Relaxed structures from a DFT study of the aqueous cleavage of the Ga-P bond of Ga(OH)2(H2O)-PH2 (a cluster model of GaP) by OH⁻; 2 further explicit waters, hydrolysis

They can include metastable forms and fragments. Learned potentials proposed many of the starting structures.

The reactants' complex (1 Ga, 11 H, 6 O and 1 P atoms, charge -1, singlet), relaxed in B3LYP-D4 in a continuum of water:
19
pbc="F F F"
O 0.966 -0.959 -1.466
Ga -0.569 -1.113 -0.379
O 0.086 -0.902 1.381
O -1.511 0.495 -0.693
P -1.857 -3.042 -0.81
O 1.144 1.554 1.765
O -0.72 2.886 0.151
O 2.68 0.965 -0.547
H 1.426 -1.807 -1.545
H 0.51 2.125 1.276
H -1.024 2.009 -0.224
H -1.989 0.48 -1.535
H -0.858 -3.951 -0.361
H -2.537 -3.01 0.439
H -0.57 -1.18 2.036
H -0.241 3.316 -0.574
H 0.739 0.648 1.697
H 2.084 0.256 -0.902
H 2.241 1.23 0.291

The products' complex (1 Ga, 11 H, 6 O and 1 P atoms, charge -1, singlet), relaxed in B3LYP-D4 in a continuum of water:
19
pbc="F F F"
O 1.016 0.987 -2.502
Ga 0.782 0.841 -0.665
O -1.039 1.111 -0.304
O 1.7 2.191 0.224
P 0.457 -0.108 3.186
O 1.35 -0.873 -0.159
O -0.295 -2.531 -1.608
O -2.476 -0.733 -1.611
H 0.697 0.192 -2.954
H -1.222 1.082 0.647
H 1.226 -0.996 0.797
H 2.649 2.005 0.262
H 1.234 0.989 3.64
H -0.698 0.669 2.905
H -2.67 -0.354 -2.482
H 0.328 -1.99 -1.062
H -1.093 -1.961 -1.671
H 0.03 -0.505 4.48
H -1.977 -0.017 -1.124

An intermediate (1 Ga, 11 H, 6 O and 1 P atoms, charge -1, singlet), relaxed in B3LYP-D4 in a continuum of water:
19
pbc="F F F"
O 0.048 1.074 1.639
Ga -0.62 1.631 0.024
O -1.874 2.982 0.149
O 0.566 2.102 -1.306
P -1.812 -0.318 -0.944
O 1.758 -0.89 1.012
O 2.412 -0.016 -1.316
O -0.192 -2.595 1.236
H 0.726 0.354 1.479
H -2.446 2.865 0.921
H 2.508 -1.075 1.595
H 1.248 1.396 -1.383
H -2.66 -0.01 -2.025
H -2.668 -1.046 -0.1
H 0.584 -1.939 1.168
H 2.182 -0.396 -0.388
H 2.135 -0.697 -1.946
H -0.998 -1.325 -1.488
H -0.897 -2.096 1.673

An intermediate (1 Ga, 11 H, 6 O and 1 P atoms, charge -1, singlet), relaxed in B3LYP-D4 in a continuum of water:
19
pbc="F F F"
O 2.059 -1.83 -0.596
Ga 0.844 -0.521 -1.032
O 1.498 1.012 -0.206
O -0.878 -0.957 -0.232
P -2.753 1.226 -1.361
O 0.465 -0.369 -2.831
O 1.428 0.734 2.458
O -0.732 -0.898 2.415
H -0.879 -0.93 0.774
H 0.979 1.793 -0.452
H -1.587 -0.244 -0.571
H 1.828 -2.682 -0.994
H -1.753 2.239 -1.248
H -2.439 0.954 -2.729
H 1.501 0.861 1.469
H -0.397 0.067 -2.937
H 2.241 0.274 2.715
H 0.052 -0.297 2.527
H -1.475 -0.432 2.83
